Relaxed structures from a DFT study of the intrinsic stacking fault on (111) in a random fcc Cu0.917Ti0.083 alloy

They can include metastable forms and reference structures, such as a clean host or a free molecule. Learned potentials proposed many of the starting structures, and made any amorphous part.

The alloy (Cu66Ti6), relaxed in r2SCAN:
72
Lattice="7.6814 -4.4348 0 0 8.8697 0 -1.2802 0.7391 12.5472" pbc="T T T"
Cu 3.884 -0.763 1.017
Cu 0.018 1.467 1.047
Cu 2.52 5.92 1.001
Cu 5.136 5.863 1.019
Cu 6.407 -0.769 1.089
Cu 2.525 1.522 1.117
Ti 5.077 1.491 1.056
Cu 1.25 3.731 1.081
Cu 3.787 3.75 1.06
Cu 6.412 3.704 1.092
Cu -0.006 5.931 1.059
Cu 1.299 8.113 1.124
Cu 6.436 -2.251 3.121
Cu 2.611 0.027 3.128
Cu 1.269 2.207 3.15
Cu 5.127 4.381 3.135
Cu -0.02 4.454 3.138
Ti 3.806 6.608 3.102
Cu 5.159 -0.003 3.195
Cu 3.83 2.248 3.22
Cu 6.406 2.216 3.205
Cu 2.508 4.38 3.153
Cu 1.23 6.644 3.176
Cu 0.021 8.854 3.154
Cu 1.34 0.71 5.179
Cu 3.867 0.72 5.249
Cu 0.078 2.993 5.178
Cu 6.39 5.107 5.177
Cu 1.307 5.189 5.236
Cu 2.568 -1.475 5.259
Ti 5.206 -1.517 5.35
Cu 6.462 0.787 5.274
Cu 2.562 2.941 5.273
Cu 5.127 2.929 5.267
Cu 3.832 5.102 5.255
Cu 0.029 7.414 5.274
Ti 0.038 1.453 7.247
Cu 2.626 1.466 7.306
Cu 5.138 1.452 7.335
Cu 1.304 3.748 7.336
Cu 6.376 3.655 7.33
Cu 0.043 5.939 7.345
Cu 2.595 5.917 7.33
Cu 1.313 8.086 7.33
Cu 3.865 -0.747 7.407
Cu 6.469 -0.686 7.383
Cu 3.836 3.65 7.351
Cu 5.103 5.843 7.39
Cu 2.531 0.009 9.384
Cu 5.103 0.058 9.441
Cu 3.806 2.223 9.427
Cu 6.38 2.199 9.402
Cu 1.292 2.262 9.384
Cu 5.106 4.385 9.418
Cu 0.03 4.479 9.441
Cu 2.562 4.475 9.4
Cu 1.26 6.68 9.429
Cu -0.039 8.836 9.405
Ti 6.367 -2.195 9.521
Cu 3.784 6.653 9.457
Cu 3.835 0.741 11.469
Ti 1.229 0.788 11.511
Cu 6.37 0.751 11.53
Cu 2.532 3.037 11.494
Cu 5.116 2.961 11.491
Cu 1.264 5.202 11.498
Cu 3.842 5.162 11.5
Cu -0.053 7.377 11.502
Cu 2.545 7.379 11.493
Cu 5.068 -1.44 11.56
Cu -0.002 3.047 11.57
Cu 6.347 5.14 11.584

The alloy (Cu66Ti6), relaxed in r2SCAN:
72
Lattice="7.6814 -4.4348 0 0 8.8697 0 0 -1.4783 12.5441" pbc="T T T"
Cu 6.408 -3.652 1.028
Cu 5.139 2.966 0.995
Cu 1.309 5.143 1.048
Cu 3.826 5.185 0.994
Cu 2.524 -1.51 1.088
Cu 5.048 -1.487 1.072
Cu 3.82 0.738 1.08
Ti 6.417 0.72 1.055
Cu 1.274 0.766 1.104
Cu 0.035 2.955 1.061
Cu 2.613 2.965 1.094
Cu 0.001 7.424 1.074
Cu 3.836 -2.219 3.148
Cu 6.431 -2.188 3.125
Cu 0.031 -0.001 3.138
Cu 2.554 -0.029 3.142
Ti 5.056 4.401 3.097
Cu 1.251 6.616 3.141
Cu 5.104 -0.024 3.201
Cu 7.678 -0.005 3.198
Cu 3.827 2.14 3.166
Cu 1.289 2.249 3.163
Cu 6.376 2.2 3.175
Cu 2.503 4.456 3.157
Cu 2.604 -1.501 5.183
Cu 5.14 -1.497 5.241
Cu 1.375 0.781 5.188
Cu 7.674 2.915 5.184
Cu 2.598 2.991 5.227
Ti 6.495 -3.692 5.296
Cu 3.854 0.728 5.269
Cu 6.403 0.718 5.258
Cu 5.114 2.915 5.287
Cu 0.066 3.017 5.268
Cu 1.302 5.205 5.279
Cu 3.847 5.177 5.284
Ti 1.32 -0.763 7.26
Cu 3.902 -0.752 7.297
Cu 6.416 -0.759 7.318
Cu 5.119 1.442 7.349
Cu 2.596 1.525 7.328
Cu 7.648 1.451 7.327
Cu 1.321 3.721 7.341
Cu 2.587 5.87 7.336
Cu 5.142 -2.967 7.398
Cu 0.059 1.538 7.371
Cu 3.868 3.694 7.356
Cu 6.382 3.657 7.375
Cu 3.806 -2.203 9.383
Cu 6.369 -2.154 9.43
Cu 2.576 0.037 9.411
Cu 5.088 0.001 9.407
Cu 7.666 -0.022 9.387
Cu 1.329 2.242 9.413
Cu 3.853 2.237 9.422
Cu 6.378 2.181 9.409
Cu 2.535 4.453 9.43
Cu 1.233 6.609 9.42
Ti 7.638 -4.405 9.504
Cu 5.058 4.445 9.461
Ti 2.499 -1.473 11.516
Cu 5.093 -1.463 11.473
Cu 6.404 0.725 11.452
Cu 3.858 0.77 11.513
Cu 0.004 2.935 11.456
Cu 2.566 2.95 11.49
Cu 5.122 2.974 11.487
Cu 1.228 5.114 11.534
Cu 3.799 5.168 11.493
Cu 6.34 -3.629 11.575
Cu 1.29 0.786 11.589
Cu 7.615 2.932 11.557

The alloy (Cu66Ti6, net moment 1.2 μB), relaxed in r2SCAN:
72
Lattice="7.6814 -4.4348 0 0 8.8697 0 1.2802 0.7391 12.5266" pbc="T T T"
Cu 5.046 -1.449 1.025
Cu 1.306 5.164 1.043
Cu 3.824 5.181 1.007
Cu 6.39 5.163 1.02
Cu 7.655 -1.504 1.091
Cu 1.272 0.743 1.102
Cu 3.811 0.786 1.103
Ti 6.404 0.766 1.063
Cu 2.572 2.965 1.064
Cu 5.115 3.022 1.069
Cu 7.713 2.98 1.081
Cu 2.547 7.369 1.097
Cu 7.692 -3.002 3.127
Cu 3.814 -0.699 3.138
Cu 1.267 3.71 3.094
Cu 3.833 3.693 3.133
Ti 5.143 5.924 3.141
Cu 1.289 8.089 3.15
Cu 6.342 -0.709 3.175
Cu 2.535 1.492 3.167
Cu 5.111 1.529 3.185
Cu 7.698 1.457 3.199
Cu 6.441 3.649 3.15
Cu 2.55 5.885 3.157
Ti 7.728 -1.516 5.234
Cu 1.282 0.656 5.197
Cu 3.891 0.712 5.208
Cu 2.612 2.995 5.181
Cu 2.587 7.385 5.236
Cu 5.124 -1.476 5.293
Cu 6.411 0.754 5.264
Cu 7.694 2.933 5.258
Cu 5.122 2.968 5.258
Cu 6.408 5.102 5.259
Cu 1.327 5.199 5.251
Cu 3.84 5.173 5.274
Cu 7.644 -2.996 7.336
Cu 3.858 -0.787 7.324
Ti 2.579 1.473 7.272
Cu 5.174 1.476 7.309
Cu 7.701 1.466 7.323
Cu 3.863 3.73 7.346
Cu 6.4 3.663 7.348
Cu 1.305 3.758 7.336
Cu 5.14 5.907 7.342
Cu 1.256 8.097 7.332
Cu 6.431 -0.739 7.376
Cu 2.58 5.939 7.353
Cu 6.35 -2.211 9.429
Cu 2.539 -0.065 9.416
Cu 5.096 0.002 9.366
Cu 7.658 0.048 9.431
Cu 6.392 2.22 9.405
Cu 3.89 2.26 9.428
Cu 7.67 4.4 9.396
Cu 2.601 4.453 9.399
Cu 5.139 4.454 9.415
Cu 1.265 6.626 9.415
Cu 3.829 6.655 9.426
Ti 1.265 2.225 9.469
Cu 5.093 -1.497 11.48
Cu 1.238 0.709 11.536
Ti 3.805 0.751 11.5
Cu 6.384 0.766 11.454
Cu 5.16 3.004 11.522
Cu 7.685 2.976 11.477
Cu 1.278 5.149 11.469
Cu 3.838 5.163 11.481
Cu 6.402 5.191 11.472
Cu 2.526 7.338 11.519
Cu 7.627 -1.436 11.557
Cu 2.558 3.004 11.577

The alloy (Cu66Ti6), relaxed in r2SCAN:
72
Lattice="7.6814 -4.4348 0 0 8.8697 0 -1.2802 0.7391 12.5375" pbc="T T T"
Cu 6.398 -3.69 1.014
Cu 5.058 -1.439 1.015
Ti 6.399 0.779 1.035
Cu 3.811 5.17 1
Cu 1.271 0.743 1.087
Cu 3.814 0.773 1.091
Cu -0.019 2.94 1.074
Cu 2.549 2.959 1.07
Cu 5.11 3.027 1.055
Cu 1.294 5.152 1.057
Cu 0.034 7.43 1.08
Cu 2.559 7.37 1.102
Cu 1.317 -0.76 3.149
Cu 6.407 -0.711 3.146
Cu 0.047 1.456 3.133
Cu 2.569 1.471 3.137
Cu 1.252 3.697 3.137
Cu 3.798 3.66 3.137
Cu 6.417 3.678 3.129
Cu 2.512 5.888 3.143
Ti 5.096 5.923 3.107
Cu 3.84 -0.694 3.176
Cu 5.115 1.523 3.171
Cu 0.008 5.925 3.176
Cu 5.109 0.03 5.223
Cu 1.373 2.228 5.176
Cu 3.856 2.221 5.236
Cu 6.416 2.189 5.243
Cu 2.581 4.436 5.23
Cu 5.112 4.377 5.245
Cu 0.035 4.462 5.25
Cu 1.292 6.639 5.244
Cu 3.772 6.651 5.249
Cu 0.016 8.796 5.171
Ti 6.415 -2.245 5.302
Cu 2.551 0.009 5.266
Cu 3.89 -0.76 7.323
Ti 0.154 1.414 7.299
Cu 2.686 1.476 7.327
Cu 5.162 1.488 7.322
Cu 1.296 3.711 7.306
Cu 3.832 3.668 7.34
Cu 6.399 3.698 7.313
Cu 0.022 5.935 7.334
Cu 1.338 8.031 7.321
Cu 6.398 -0.671 7.354
Cu 2.569 5.878 7.356
Cu 5.054 5.88 7.355
Cu 2.545 -0.001 9.358
Cu 5.084 0.052 9.426
Cu 3.826 2.23 9.423
Cu 6.388 2.196 9.403
Cu 1.319 2.266 9.445
Cu 0.037 4.446 9.385
Cu 5.108 4.402 9.388
Cu 2.573 4.452 9.422
Cu 1.251 6.654 9.439
Cu 3.778 6.665 9.437
Cu -0.024 8.805 9.429
Ti 6.364 -2.202 9.46
Ti 1.251 0.74 11.506
Cu 6.399 0.716 11.459
Cu 3.821 0.765 11.456
Cu 2.588 3.004 11.539
Cu 5.129 2.98 11.47
Cu 6.357 5.148 11.53
Cu 1.27 5.158 11.485
Cu 3.844 5.192 11.478
Cu -0.04 7.335 11.542
Cu 2.527 7.365 11.488
Cu 5.069 -1.434 11.55
Cu -0.01 2.999 11.568

The alloy (Cu66Ti6), relaxed in r2SCAN:
72
Lattice="7.6814 -4.4348 0 0 8.8697 0 0 -1.4783 12.543" pbc="T T T"
Cu 6.411 -3.705 1.005
Cu 5.066 -1.455 0.997
Ti 6.397 0.767 1.037
Cu 1.296 5.152 1.042
Cu 3.815 5.161 0.998
Cu 2.558 -1.502 1.094
Cu 7.666 -1.502 1.069
Cu 1.271 0.739 1.086
Cu 3.814 0.766 1.088
Cu 2.552 2.955 1.076
Cu 5.107 3.014 1.053
Cu 0.037 7.416 1.071
Ti 5.098 -2.978 3.086
Cu 1.297 -0.753 3.141
Cu 3.858 -0.712 3.137
Cu 0.026 1.468 3.143
Cu 2.551 1.47 3.144
Cu 3.796 3.647 3.139
Cu 1.252 3.709 3.124
Cu 6.416 3.656 3.117
Cu 2.515 5.898 3.144
Cu 6.405 -0.73 3.163
Cu 5.101 1.505 3.175
Cu 0.007 5.915 3.181
Cu 7.663 -4.477 5.165
Cu 2.587 -0.012 5.191
Cu 5.121 0.009 5.23
Cu 3.833 2.216 5.249
Cu 6.389 2.194 5.223
Cu 1.348 2.271 5.185
Cu 5.106 4.377 5.222
Cu 0.045 4.492 5.246
Cu 2.577 4.458 5.207
Cu 1.304 6.683 5.245
Cu 3.823 -2.2 5.251
Ti 6.459 -2.224 5.343
Cu 6.421 0.723 7.319
Ti 1.304 0.784 7.267
Cu 3.896 0.753 7.302
Cu 5.116 2.936 7.336
Cu 7.646 2.926 7.273
Cu 2.605 3.033 7.331
Cu 1.308 5.189 7.305
Cu 3.859 5.195 7.295
Cu 6.341 -3.768 7.354
Cu 2.555 -1.472 7.35
Cu 5.091 -1.436 7.371
Cu 0.043 3.015 7.395
Cu 3.847 -2.259 9.39
Cu 6.401 -2.214 9.393
Cu 2.624 0.041 9.432
Cu 5.109 -0.002 9.428
Cu 7.672 0.009 9.432
Cu 1.33 2.238 9.44
Cu 3.841 2.219 9.408
Cu 6.365 2.166 9.385
Cu 2.536 4.443 9.419
Cu 5.06 4.425 9.428
Cu 1.269 6.617 9.374
Ti 7.672 -4.479 9.47
Cu 5.127 -1.467 11.44
Cu 6.371 -3.671 11.543
Ti 2.547 -1.486 11.502
Cu 7.68 -1.507 11.468
Cu 3.872 0.774 11.546
Cu 6.411 0.755 11.485
Cu 2.572 2.94 11.498
Cu 7.655 2.911 11.524
Cu 5.131 2.962 11.479
Cu 1.256 5.116 11.528
Cu 3.822 5.132 11.492
Cu 1.288 0.77 11.579

The alloy (Cu66Ti6), relaxed in r2SCAN:
72
Lattice="7.6814 -4.4348 0 0 8.8697 0 1.2802 0.7391 12.5509" pbc="T T T"
Cu 5.069 -1.451 0.982
Ti 6.399 0.774 1.042
Cu 2.533 2.941 1.029
Cu 3.781 5.161 1.005
Cu 6.411 5.165 1.001
Cu 7.673 -1.495 1.07
Cu 1.284 0.744 1.075
Cu 3.82 0.776 1.087
Cu 5.089 3.004 1.082
Cu 7.728 2.994 1.058
Cu 1.292 5.16 1.057
Cu 2.568 7.368 1.087
Cu 7.708 -2.979 3.132
Cu 3.867 -0.713 3.124
Cu 2.558 1.471 3.132
Cu 3.779 3.643 3.131
Cu 1.263 3.702 3.118
Cu 6.418 3.652 3.114
Ti 5.092 5.883 3.07
Cu 1.304 8.115 3.14
Cu 6.407 -0.739 3.161
Cu 5.111 1.498 3.2
Cu 7.692 1.485 3.178
Cu 2.509 5.903 3.16
Cu 2.607 -0.02 5.175
Cu 5.136 -0.015 5.239
Cu 7.74 0.049 5.226
Cu 1.357 2.244 5.17
Cu 6.409 2.196 5.249
Cu 2.578 4.45 5.229
Cu 5.106 4.373 5.211
Cu 7.666 4.372 5.17
Cu 3.842 6.651 5.24
Ti 6.477 -2.239 5.335
Cu 3.84 2.207 5.251
Cu 1.3 6.679 5.258
Ti 1.302 0.711 7.257
Cu 3.894 0.723 7.286
Cu 6.43 0.722 7.299
Cu 5.111 2.931 7.309
Cu 7.655 2.934 7.346
Cu 2.576 2.997 7.322
Cu 1.307 5.208 7.313
Cu 3.861 5.162 7.311
Cu 2.591 7.347 7.307
Cu 5.135 -1.488 7.394
Cu 7.739 -1.405 7.354
Cu 6.355 5.105 7.354
Cu 3.81 -0.744 9.382
Cu 6.354 -0.648 9.428
Cu 2.56 1.519 9.38
Cu 5.104 1.505 9.353
Cu 7.681 1.498 9.398
Cu 1.292 3.74 9.409
Cu 3.832 3.685 9.419
Cu 6.381 3.672 9.423
Cu 2.541 5.919 9.391
Cu 5.03 5.882 9.43
Cu 1.312 8.123 9.422
Ti 7.599 -2.903 9.465
Cu 5.128 -1.54 11.472
Cu 1.281 0.74 11.525
Ti 3.86 0.721 11.493
Cu 6.426 0.795 11.458
Cu 2.521 2.962 11.511
Cu 5.139 2.974 11.515
Cu 7.698 3.017 11.489
Cu 3.804 5.133 11.492
Cu 1.285 5.181 11.48
Cu 2.564 7.335 11.53
Cu 7.67 -1.418 11.552
Cu 6.372 5.16 11.55

The alloy (Cu66Ti6), relaxed in r2SCAN:
72
Lattice="7.6793 -4.4336 0 0 8.8673 0 -1.2799 0.7389 12.5481" pbc="T T T"
Cu 1.294 -0.693 1.039
Cu -0.031 1.463 1.036
Cu 1.301 3.666 1.013
Cu 5.122 -2.952 1.071
Cu 3.838 -0.756 1.085
Cu 6.417 -0.766 1.052
Cu 2.568 1.457 1.051
Cu 5.079 1.47 1.121
Cu 3.844 3.693 1.057
Cu 6.351 3.73 1.081
Ti 0.043 5.923 1.108
Cu 2.62 5.938 1.063
Cu 2.589 -0.021 3.142
Cu 5.142 -0.016 3.131
Ti 1.271 2.218 3.149
Cu 2.575 4.474 3.098
Cu -0.034 8.827 3.128
Cu 3.839 -2.212 3.17
Cu 6.359 -2.238 3.162
Cu 3.864 2.228 3.154
Cu 6.384 2.215 3.224
Cu -0.031 4.421 3.179
Cu 5.107 4.433 3.169
Cu 1.301 6.71 3.194
Cu 5.13 -1.458 5.241
Cu 1.256 0.673 5.224
Cu 3.848 0.74 5.179
Cu 6.371 0.721 5.246
Cu 2.59 2.966 5.223
Cu 3.883 5.208 5.227
Cu 6.405 5.166 5.232
Cu 2.602 -1.443 5.283
Cu -0.008 2.918 5.303
Cu 5.1 2.968 5.261
Ti 1.291 5.161 5.258
Cu -0.038 7.398 5.265
Cu 5.128 -2.925 7.303
Cu 6.417 -0.732 7.35
Cu -0.058 1.452 7.344
Ti 2.538 1.452 7.317
Cu 5.159 1.468 7.277
Cu 6.379 3.691 7.327
Cu 3.851 3.773 7.296
Cu -0.002 5.887 7.349
Cu 1.242 8.058 7.337
Cu 3.881 -0.741 7.353
Cu 1.297 3.703 7.408
Cu 2.592 5.937 7.37
Cu 3.855 -2.201 9.43
Cu 6.389 -2.19 9.421
Cu 2.538 -0.069 9.447
Cu 5.121 0.011 9.422
Ti 3.84 2.246 9.434
Cu 6.474 2.223 9.379
Cu 0.01 4.427 9.43
Cu 5.155 4.523 9.375
Cu 1.302 6.635 9.421
Cu 0 8.866 9.412
Cu 1.204 2.211 9.463
Cu 2.557 4.465 9.451
Cu 6.419 -3.686 11.511
Cu 5.108 -1.494 11.5
Cu 1.296 0.732 11.504
Cu 6.404 0.706 11.452
Cu -0.038 2.947 11.524
Ti 5.086 2.928 11.491
Cu 1.264 5.189 11.524
Cu 3.816 5.204 11.5
Cu 0.065 7.39 11.487
Cu 2.57 7.376 11.529
Cu 3.813 0.683 11.581
Cu 2.463 2.976 11.553

The alloy (Cu66Ti6), relaxed in r2SCAN:
72
Lattice="7.6793 -4.4336 0 0 8.8673 0 0 -1.4779 12.5472" pbc="T T T"
Cu 6.384 -3.71 1.037
Cu 2.567 -1.465 1.017
Cu 7.611 -1.505 1.044
Cu 3.861 0.742 1.006
Cu 1.271 0.767 1.006
Cu 3.851 5.146 1.042
Cu 5.08 -1.506 1.085
Cu 6.358 0.699 1.115
Cu 2.558 2.931 1.091
Cu 5.114 2.981 1.093
Ti 1.221 5.172 1.074
Cu 0.034 7.466 1.102
Cu 3.831 -2.245 3.138
Cu 6.387 -2.22 3.125
Ti 2.563 0.044 3.128
Cu 1.232 2.247 3.118
Cu 3.9 2.24 3.127
Cu 6.439 2.212 3.142
Cu 7.64 -4.39 3.17
Cu 5.155 0 3.156
Cu 0.007 4.415 3.221
Cu 2.603 4.466 3.168
Cu 5.124 4.457 3.167
Cu 1.272 6.654 3.195
Cu 2.541 -1.515 5.247
Cu 5.12 -1.48 5.179
Cu 7.647 -1.509 5.247
Cu 3.881 0.748 5.231
Ti 2.559 2.938 5.226
Cu 5.172 2.997 5.214
Cu 7.676 2.966 5.242
Cu 6.402 -3.67 5.25
Cu 1.269 0.71 5.287
Cu 6.394 0.75 5.254
Cu 1.249 5.182 5.257
Cu 3.865 5.205 5.279
Cu 5.148 -2.968 7.341
Cu 1.22 -0.76 7.341
Ti 3.824 -0.767 7.331
Cu 6.444 -0.752 7.274
Cu 0.018 1.473 7.349
Cu 5.138 1.549 7.287
Cu 7.664 1.47 7.331
Cu 1.271 3.67 7.338
Cu 6.404 3.715 7.314
Cu 2.52 5.838 7.341
Cu 2.567 1.482 7.4
Cu 3.862 3.71 7.357
Cu 7.675 -4.41 9.424
Cu 6.401 -2.236 9.399
Ti 5.115 -0.005 9.422
Cu 1.28 2.219 9.429
Cu 3.846 2.233 9.421
Cu 6.435 2.278 9.391
Cu 0.059 4.431 9.395
Cu 2.573 4.402 9.418
Cu 5.134 4.431 9.43
Cu 1.289 6.653 9.4
Cu 3.818 -2.305 9.454
Cu 2.487 -0.003 9.476
Cu 6.384 -3.715 11.509
Cu 5.112 -1.562 11.538
Cu 2.572 -1.463 11.503
Cu 7.652 -1.511 11.464
Cu 1.263 0.782 11.529
Cu 2.562 2.947 11.502
Cu 5.115 2.958 11.493
Cu 3.843 5.134 11.521
Cu 1.337 5.191 11.463
Cu 0.036 7.439 11.475
Ti 6.436 0.74 11.554
Cu 3.791 0.765 11.553

The alloy (Cu66Ti6), relaxed in r2SCAN:
72
Lattice="7.6793 -4.4336 0 0 8.8673 0 1.2799 0.7389 12.5515" pbc="T T T"
Cu 1.274 0.733 1.014
Cu 3.855 0.744 1.029
Cu 2.526 2.951 1.02
Cu 3.854 5.195 1.032
Cu 6.392 5.153 1.005
Cu 5.125 -1.497 1.051
Cu 7.656 -1.522 1.074
Cu 6.367 0.708 1.105
Cu 5.074 2.963 1.105
Cu 7.673 3.011 1.089
Ti 1.252 5.185 1.058
Cu 2.576 7.456 1.053
Cu 7.655 -2.975 3.125
Cu 3.889 -0.774 3.147
Cu 6.431 -0.771 3.144
Cu 5.141 1.447 3.139
Cu 6.364 3.715 3.142
Cu 3.782 3.754 3.095
Cu 5.138 5.913 3.101
Cu 2.556 6.006 3.133
Ti 2.56 1.486 3.151
Cu 7.659 1.505 3.175
Cu 1.279 3.729 3.197
Cu 1.245 8.119 3.162
Cu 5.101 2.917 5.148
Cu 7.721 -1.487 5.247
Cu 3.825 0.648 5.246
Cu 6.425 0.711 5.197
Cu 1.274 5.185 5.226
Ti 3.864 5.171 5.231
Cu 6.438 5.211 5.213
Cu 5.171 -1.457 5.255
Cu 1.259 0.723 5.275
Cu 2.586 2.918 5.311
Cu 7.641 2.965 5.25
Cu 2.517 7.414 5.251
Cu 7.677 -2.936 7.34
Cu 3.809 -0.807 7.339
Cu 6.438 -0.751 7.341
Cu 2.503 1.446 7.345
Ti 5.112 1.467 7.3
Cu 7.736 1.461 7.281
Cu 1.311 3.701 7.339
Cu 6.395 3.764 7.257
Cu 2.562 5.896 7.339
Cu 3.857 3.71 7.405
Cu 5.15 5.943 7.37
Cu 1.252 8.108 7.354
Cu 5.095 -0.08 9.45
Cu 2.569 0.001 9.403
Cu 7.684 -0.019 9.401
Cu 1.271 2.242 9.419
Ti 6.389 2.208 9.414
Cu 2.56 4.433 9.432
Cu 5.136 4.449 9.422
Cu 7.707 4.491 9.391
Cu 1.347 6.64 9.413
Cu 3.853 6.627 9.419
Cu 6.41 -2.211 9.453
Cu 3.762 2.216 9.458
Cu 5.115 -1.493 11.534
Cu 7.677 -1.492 11.514
Cu 6.396 0.67 11.536
Cu 1.317 0.787 11.472
Cu 3.856 0.762 11.502
Cu 2.538 2.982 11.521
Ti 7.713 2.965 11.541
Cu 1.26 5.136 11.485
Cu 3.85 5.176 11.481
Cu 6.386 5.175 11.503
Cu 2.618 7.429 11.487
Cu 5.071 2.968 11.551

The alloy (Cu66Ti6), relaxed in r2SCAN:
72
Lattice="7.6793 -4.4336 0 0 8.8673 0 -1.2799 0.7389 12.5389" pbc="T T T"
Cu 1.277 0.744 1.034
Cu 3.857 0.756 1.035
Cu 2.542 2.957 1.032
Ti 1.261 5.194 1.034
Cu 3.861 5.185 1.033
Cu 6.377 5.151 1.035
Cu 5.119 -1.508 1.079
Cu 2.585 -1.412 1.051
Cu 6.378 0.705 1.112
Cu -0.045 2.917 1.054
Cu 5.101 2.957 1.094
Cu 0.002 7.439 1.091
Cu 3.869 -0.761 3.13
Cu -0.066 1.446 3.117
Cu 5.159 1.47 3.141
Cu 1.214 3.693 3.132
Cu 3.846 3.737 3.099
Cu 2.567 5.95 3.143
Cu 5.101 5.895 3.144
Cu 1.263 8.097 3.148
Cu 6.388 -0.764 3.158
Ti 2.551 1.488 3.17
Cu 6.402 3.685 3.15
Cu 0 5.898 3.198
Cu 3.847 -2.222 5.244
Cu 6.36 -2.221 5.218
Cu 2.568 -0.073 5.232
Cu 0.026 -0.001 5.238
Cu 5.09 -0.008 5.227
Cu 1.179 2.205 5.233
Cu 3.924 2.212 5.219
Cu 6.43 2.229 5.236
Ti 2.533 4.357 5.236
Cu 5.174 4.43 5.205
Cu 1.278 6.648 5.243
Cu -0.075 4.409 5.254
Cu 5.107 -2.936 7.307
Cu 6.391 -0.751 7.328
Cu -0.076 1.486 7.332
Ti 2.537 1.486 7.298
Cu 5.203 1.464 7.298
Cu 6.421 3.694 7.315
Cu 3.931 3.75 7.31
Cu 0.037 5.885 7.3
Cu 1.253 8.085 7.338
Cu 3.855 -0.745 7.357
Cu 1.256 3.709 7.397
Cu 2.569 5.94 7.351
Cu 3.846 -2.218 9.439
Cu 6.391 -2.181 9.423
Cu 0.016 0.026 9.394
Cu 5.117 -0.01 9.396
Ti 3.835 2.22 9.422
Cu 6.487 2.223 9.369
Cu -0.012 4.445 9.424
Cu 2.571 4.453 9.396
Cu 5.178 4.509 9.395
Cu 1.294 6.639 9.418
Cu 2.539 -0.071 9.456
Cu 1.204 2.23 9.47
Cu 6.437 -3.631 11.49
Cu 5.111 -1.492 11.503
Cu 3.838 0.669 11.546
Cu 6.378 0.712 11.459
Cu 1.301 0.769 11.498
Cu -0.016 2.994 11.528
Cu 2.516 2.976 11.548
Ti 5.172 2.96 11.511
Cu 1.294 5.179 11.463
Cu 3.83 5.171 11.487
Cu 0.063 7.447 11.471
Cu 2.565 7.373 11.532

The alloy (Cu66Ti6), relaxed in r2SCAN:
72
Lattice="7.6793 -4.4336 0 0 8.8673 0 0 -1.4779 12.5542" pbc="T T T"
Cu 6.388 -3.716 1.047
Cu 7.66 -1.527 1.043
Cu 2.598 -1.417 1.043
Cu 1.286 0.732 1.009
Cu 3.873 0.748 1.014
Cu 2.546 2.96 1.01
Ti 1.266 5.192 1.045
Cu 3.867 5.192 1.02
Cu 5.129 -1.509 1.062
Cu 6.384 0.703 1.112
Cu 5.103 2.962 1.094
Cu 0.009 7.44 1.091
Cu 5.108 -2.967 3.147
Cu 7.642 -2.984 3.116
Cu 1.259 -0.767 3.139
Cu 3.878 -0.758 3.115
Cu 6.412 -0.778 3.13
Ti 2.563 1.482 3.119
Cu 5.159 1.481 3.132
Cu 1.235 3.681 3.145
Cu 3.836 3.749 3.098
Cu 2.563 5.968 3.145
Cu 7.675 1.471 3.204
Cu 6.393 3.691 3.155
Cu 7.672 -4.43 5.207
Cu 3.856 -2.183 5.234
Cu 6.408 -2.227 5.211
Cu 2.539 -0.058 5.202
Cu 5.118 0.003 5.158
Cu 7.633 -0.016 5.229
Cu 3.87 2.243 5.203
Ti 2.533 4.437 5.24
Cu 5.143 4.454 5.231
Cu 1.266 2.173 5.28
Cu 6.372 2.237 5.252
Cu 1.235 6.675 5.253
Cu 6.388 -3.7 7.315
Cu 2.545 -1.521 7.346
Cu 5.149 -1.513 7.277
Cu 7.667 -1.473 7.325
Cu 1.2 0.713 7.324
Cu 6.423 0.745 7.263
Ti 3.779 0.751 7.275
Cu 5.107 2.988 7.34
Cu 7.665 2.977 7.308
Cu 1.246 5.203 7.342
Cu 3.855 5.186 7.347
Cu 2.528 3 7.377
Cu 7.663 -4.442 9.427
Cu 6.411 -2.267 9.407
Cu 3.821 -2.247 9.42
Cu 2.489 0.007 9.437
Ti 5.116 -0.012 9.42
Cu 1.288 2.191 9.407
Cu 6.42 2.233 9.37
Cu 0.074 4.415 9.4
Cu 2.576 4.445 9.411
Cu 5.128 4.444 9.442
Cu 1.265 6.67 9.43
Cu 3.854 2.251 9.454
Cu 6.406 -3.723 11.521
Cu 5.135 -1.55 11.541
Cu 2.597 -1.453 11.492
Ti 6.481 0.726 11.548
Cu 1.283 0.757 11.519
Cu 0.001 2.905 11.47
Cu 5.133 2.949 11.509
Cu 2.571 2.973 11.472
Cu 1.364 5.216 11.489
Cu 3.863 5.166 11.515
Cu 0.031 7.441 11.5
Cu 3.815 0.751 11.555
